Relaxed structures: P-3m1 Ta2C(10-10) on Pna21 MgSiN2(100)

2 cells of Ta2C(10-10) on 1 of MgSiN2(100), with [0001] along [001]; the film is strained by +3.9% and +0.8% in the plane and −1.6% along its normal. The learned potential PET-MAD placed the film on the substrate, for up to three pairs of terminations. DFT then relaxed up to 6 Å on each side of the interface, with the rest of the substrate held and the rest of the film rigid, and the same atoms of each slab alone.

The interface (10 C, 14 Mg, 28 N, 14 Si and 20 Ta atoms), relaxed in r2SCAN+rVV10:
86
Lattice="4.9739 0 0 0 6.4453 0 0 0 44.8" pbc="T T F"
N 0.395 5.487 7.008
Mg 2.405 5.611 7.055
N 0.695 2.598 7.355
Si 2.312 2.469 7.569
N 3.196 3.856 7.799
Mg 4.969 0.757 7.906
Si 4.957 4.114 7.861
N 2.885 0.973 8.105
N 0.364 4.202 9.628
Si 2.409 0.785 9.834
Mg 2.485 4.057 9.805
N 0.696 0.611 9.921
N 3.193 5.838 10.449
Si 4.924 5.625 10.543
Mg 4.971 2.423 10.607
N 2.866 2.216 10.739
N 0.383 5.444 12.235
Si 2.422 2.414 12.438
Mg 2.485 5.654 12.367
N 0.694 2.606 12.551
N 3.18 3.839 13.065
Mg 4.971 0.792 13.249
Si 4.909 4.031 13.178
N 2.87 1.001 13.381
N 0.383 4.224 14.865
Mg 2.485 4.014 14.997
Si 2.422 0.809 15.069
N 0.694 0.616 15.181
N 3.18 5.829 15.695
Si 4.909 5.637 15.808
Mg 4.971 2.431 15.88
N 2.87 2.221 16.011
N 0.383 5.444 17.496
Mg 2.485 5.654 17.628
Si 2.422 2.414 17.699
N 0.694 2.606 17.812
N 3.18 3.839 18.326
Si 4.909 4.031 18.439
Mg 4.971 0.792 18.51
N 2.87 1.001 18.642
N 0.38 4.229 20.122
Mg 2.475 4.033 20.235
Si 2.423 0.821 20.334
N 0.693 0.631 20.456
N 3.183 5.836 20.966
Si 4.914 5.639 21.067
Mg 4.97 2.45 21.184
N 2.857 2.263 21.259
N 0.412 5.417 22.736
Si 2.427 2.389 22.948
Mg 2.504 5.584 22.9
N 0.717 2.619 23.136
N 3.221 3.776 23.663
N 2.892 0.951 23.792
Si 0.023 4.085 23.826
Mg 0.146 0.731 23.861
Ta 2.885 0.612 25.714
Ta 2.973 3.917 25.725
Ta 0.35 5.392 26.467
Ta 0.346 2.199 26.592
C 1.549 0.605 27.434
C 1.576 3.819 27.409
Ta 2.799 2.222 28.321
Ta 2.78 5.451 28.322
Ta 0.258 0.591 29.17
Ta 0.268 3.827 29.162
C 1.511 2.216 30.066
C 1.509 5.438 30.07
Ta 2.756 0.62 30.948
Ta 2.756 3.842 30.948
Ta 0.243 2.192 31.825
Ta 0.243 5.414 31.825
C 1.497 0.598 32.709
C 1.497 3.821 32.709
Ta 2.739 2.212 33.61
Ta 2.739 5.435 33.61
Ta 0.207 0.598 34.419
Ta 0.207 3.82 34.419
C 1.45 2.207 35.37
C 1.45 5.43 35.37
Ta 2.628 0.597 36.307
Ta 2.628 3.82 36.307
Ta 0.24 2.206 37.116
Ta 0.24 5.429 37.116
C 1.248 0.596 37.833
C 1.248 3.819 37.833

The strained slab of P-3m1 Ta2C(10-10) alone (10 C and 20 Ta atoms), relaxed in r2SCAN+rVV10:
30
Lattice="4.9739 0 0 0 6.4453 0 0 0 25.6" pbc="T T F"
Ta 2.933 0.633 6.785
Ta 2.933 3.854 6.785
Ta 0.315 2.242 7.522
Ta 0.315 5.465 7.522
C 1.556 0.632 8.377
C 1.556 3.855 8.377
Ta 2.789 2.245 9.294
Ta 2.789 5.468 9.294
Ta 0.268 0.627 10.133
Ta 0.268 3.85 10.133
C 1.499 2.244 11.048
C 1.499 5.467 11.048
Ta 2.746 0.647 11.918
Ta 2.746 3.87 11.918
Ta 0.233 2.219 12.796
Ta 0.233 5.442 12.796
C 1.488 0.625 13.68
C 1.488 3.848 13.68
Ta 2.729 2.24 14.581
Ta 2.729 5.463 14.581
Ta 0.197 0.625 15.39
Ta 0.197 3.848 15.39
C 1.441 2.235 16.341
C 1.441 5.457 16.341
Ta 2.619 0.625 17.277
Ta 2.619 3.847 17.277
Ta 0.23 2.234 18.087
Ta 0.23 5.457 18.087
C 1.238 0.624 18.803
C 1.238 3.846 18.803

The interface (10 C, 14 Mg, 28 N, 14 Si and 20 Ta atoms), relaxed in r2SCAN+rVV10:
86
Lattice="4.9739 0 0 0 6.4453 0 0 0 44.8" pbc="T T F"
N 0.395 5.487 7.111
Mg 2.405 5.611 7.158
N 0.695 2.598 7.459
Si 2.312 2.469 7.673
N 3.196 3.856 7.902
Mg 4.969 0.757 8.01
Si 4.957 4.114 7.964
N 2.885 0.973 8.209
N 0.364 4.202 9.732
Si 2.409 0.785 9.938
Mg 2.485 4.057 9.908
N 0.696 0.611 10.024
Si 4.924 5.625 10.647
N 3.193 5.838 10.553
Mg 4.971 2.423 10.711
N 2.866 2.216 10.843
N 0.383 5.444 12.339
Si 2.422 2.414 12.542
Mg 2.485 5.654 12.47
N 0.694 2.606 12.655
N 3.18 3.839 13.169
Si 4.909 4.031 13.281
Mg 4.971 0.792 13.353
N 2.87 1.001 13.485
N 0.383 4.224 14.969
Mg 2.485 4.014 15.101
Si 2.422 0.809 15.172
N 0.694 0.616 15.285
N 3.18 5.829 15.799
Si 4.909 5.637 15.912
Mg 4.971 2.431 15.983
N 2.87 2.221 16.115
N 0.383 5.444 17.599
Mg 2.485 5.654 17.731
Si 2.422 2.414 17.803
N 0.694 2.606 17.915
N 3.18 3.839 18.43
Si 4.909 4.031 18.542
Mg 4.971 0.792 18.614
N 2.87 1.001 18.745
N 0.376 4.225 20.238
Mg 2.471 4.035 20.335
Si 2.422 0.815 20.43
N 0.697 0.608 20.562
N 3.187 5.833 21.057
Si 4.914 5.631 21.203
N 2.849 2.264 21.326
Mg 4.957 2.425 21.266
N 0.392 5.419 22.912
Si 2.404 2.388 23.004
Mg 2.487 5.625 22.963
N 0.692 2.581 23.19
N 3.174 3.804 23.7
N 2.931 0.966 23.837
Si 4.94 4.001 23.906
Mg 0.128 0.763 24.069
Ta 2.738 4.02 25.735
Ta 2.736 0.826 25.786
C 1.522 2.433 26.422
C 1.534 5.652 26.397
Ta 0.274 4.053 27.176
Ta 0.277 0.809 27.282
Ta 2.784 2.429 28.297
Ta 2.779 5.642 28.295
C 1.492 0.815 29.102
C 1.484 4.042 29.097
Ta 0.257 2.444 29.972
Ta 0.254 5.646 29.974
Ta 2.759 0.807 30.886
Ta 2.759 4.029 30.886
C 1.504 2.436 31.77
C 1.504 5.658 31.77
Ta 0.246 0.846 32.654
Ta 0.246 4.069 32.654
Ta 2.745 2.441 33.561
Ta 2.745 5.663 33.561
C 1.508 0.835 34.433
C 1.508 4.057 34.433
Ta 0.196 2.452 35.245
Ta 0.196 5.675 35.245
Ta 2.663 0.835 36.241
Ta 2.663 4.058 36.241
C 1.449 2.448 37.151
C 1.449 5.671 37.151
Ta 0.222 0.84 37.692
Ta 0.222 4.062 37.692

The strained slab of P-3m1 Ta2C(10-10) alone (10 C and 20 Ta atoms), relaxed in r2SCAN+rVV10:
30
Lattice="4.9739 0 0 0 6.4453 0 0 0 25.6" pbc="T T F"
Ta 2.763 0.803 6.902
Ta 2.763 4.027 6.903
C 1.49 2.415 7.39
C 1.489 5.639 7.391
Ta 0.295 0.805 8.322
Ta 0.296 4.028 8.322
Ta 2.767 2.412 9.303
Ta 2.767 5.635 9.303
C 1.463 0.805 10.151
C 1.463 4.027 10.151
Ta 0.227 2.421 11.017
Ta 0.227 5.643 11.017
Ta 2.742 0.794 11.917
Ta 2.742 4.016 11.917
C 1.488 2.423 12.801
C 1.488 5.645 12.801
Ta 0.229 0.833 13.685
Ta 0.229 4.056 13.685
Ta 2.729 2.427 14.592
Ta 2.729 5.65 14.592
C 1.491 0.821 15.464
C 1.491 4.044 15.464
Ta 0.179 2.439 16.276
Ta 0.179 5.662 16.276
Ta 2.646 0.822 17.272
Ta 2.646 4.045 17.272
C 1.432 2.435 18.182
C 1.432 5.658 18.182
Ta 0.206 0.827 18.723
Ta 0.206 4.049 18.723

The interface (10 C, 14 Mg, 28 N, 14 Si and 20 Ta atoms), relaxed in r2SCAN+rVV10:
86
Lattice="4.9739 0 0 0 6.4453 0 0 0 44.8" pbc="T T F"
N 0.395 5.487 7.239
Mg 2.405 5.611 7.286
N 0.695 2.598 7.587
Si 2.312 2.469 7.801
N 3.196 3.856 8.03
Mg 4.969 0.757 8.138
Si 4.957 4.114 8.092
N 2.885 0.973 8.337
N 0.364 4.202 9.86
Mg 2.485 4.057 10.036
Si 2.409 0.785 10.066
N 0.696 0.611 10.152
N 3.193 5.838 10.681
Mg 4.971 2.423 10.839
Si 4.924 5.625 10.775
N 2.866 2.216 10.971
N 0.383 5.444 12.467
Mg 2.485 5.654 12.599
Si 2.422 2.414 12.67
N 0.694 2.606 12.783
N 3.18 3.839 13.297
Si 4.909 4.031 13.409
Mg 4.971 0.792 13.481
N 2.87 1.001 13.613
N 0.383 4.224 15.097
Mg 2.485 4.014 15.229
Si 2.422 0.809 15.3
N 0.694 0.616 15.413
N 3.18 5.829 15.927
Si 4.909 5.637 16.04
Mg 4.971 2.431 16.111
N 2.87 2.221 16.243
N 0.383 5.444 17.728
Si 2.422 2.414 17.931
Mg 2.485 5.654 17.859
N 0.694 2.606 18.044
N 3.18 3.839 18.558
Mg 4.971 0.792 18.742
Si 4.909 4.031 18.67
N 2.87 1.001 18.874
N 0.387 4.231 20.344
Mg 2.481 4.001 20.483
Si 2.429 0.806 20.581
N 0.696 0.633 20.663
N 3.165 5.809 21.2
Si 4.901 5.65 21.267
Mg 0.025 2.441 21.379
N 2.914 2.221 21.551
N 0.356 5.457 22.927
Mg 2.494 5.509 23.189
Si 2.489 2.34 23.263
N 0.774 2.67 23.273
Si 0.049 4.099 23.97
Mg 0.004 0.776 24.127
N 2.869 0.842 24.139
N 3.296 3.702 24.111
C 0.896 5.114 25.451
C 1.054 2.095 25.712
Ta 2.281 0.484 26.06
Ta 2.237 3.704 26.165
Ta 4.772 2.01 27.234
Ta 4.774 5.284 27.192
C 1.036 0.415 28.056
C 1.034 3.673 28.079
Ta 2.27 5.271 28.942
Ta 2.284 2.038 28.963
Ta 4.746 0.438 29.878
Ta 4.75 3.669 29.862
C 1.026 2.046 30.731
C 1.026 5.269 30.731
Ta 2.285 0.414 31.615
Ta 2.285 3.636 31.615
Ta 4.746 2.064 32.493
Ta 4.746 5.287 32.493
C 1.023 0.442 33.377
C 1.023 3.664 33.377
Ta 2.251 2.049 34.27
Ta 2.251 5.271 34.27
Ta 4.706 0.441 35.123
Ta 4.706 3.664 35.123
C 0.975 2.053 36.014
C 0.975 5.276 36.014
Ta 2.22 0.443 36.889
Ta 2.22 3.666 36.889
Ta 4.594 2.053 37.612
Ta 4.594 5.276 37.612

The strained slab of P-3m1 Ta2C(10-10) alone (10 C and 20 Ta atoms), relaxed in r2SCAN+rVV10:
30
Lattice="4.9739 0 0 0 6.4453 0 0 0 25.6" pbc="T T F"
C 1.199 2.063 6.785
C 1.198 5.285 6.785
Ta 2.251 0.451 7.49
Ta 2.251 3.674 7.49
Ta 4.846 2.064 8.315
Ta 4.846 5.287 8.315
C 1.057 0.451 9.254
C 1.057 3.674 9.254
Ta 2.321 2.061 10.182
Ta 2.321 5.284 10.182
Ta 4.775 0.458 11.027
Ta 4.775 3.68 11.027
C 1.036 2.063 11.921
C 1.036 5.286 11.921
Ta 2.294 0.431 12.805
Ta 2.294 3.653 12.805
Ta 4.755 2.081 13.683
Ta 4.755 5.304 13.683
C 1.032 0.459 14.567
C 1.032 3.681 14.567
Ta 2.261 2.066 15.46
Ta 2.261 5.288 15.46
Ta 4.715 0.458 16.313
Ta 4.715 3.68 16.313
C 0.985 2.07 17.204
C 0.985 5.292 17.204
Ta 2.23 0.46 18.079
Ta 2.23 3.682 18.079
Ta 4.603 2.07 18.802
Ta 4.603 5.293 18.802
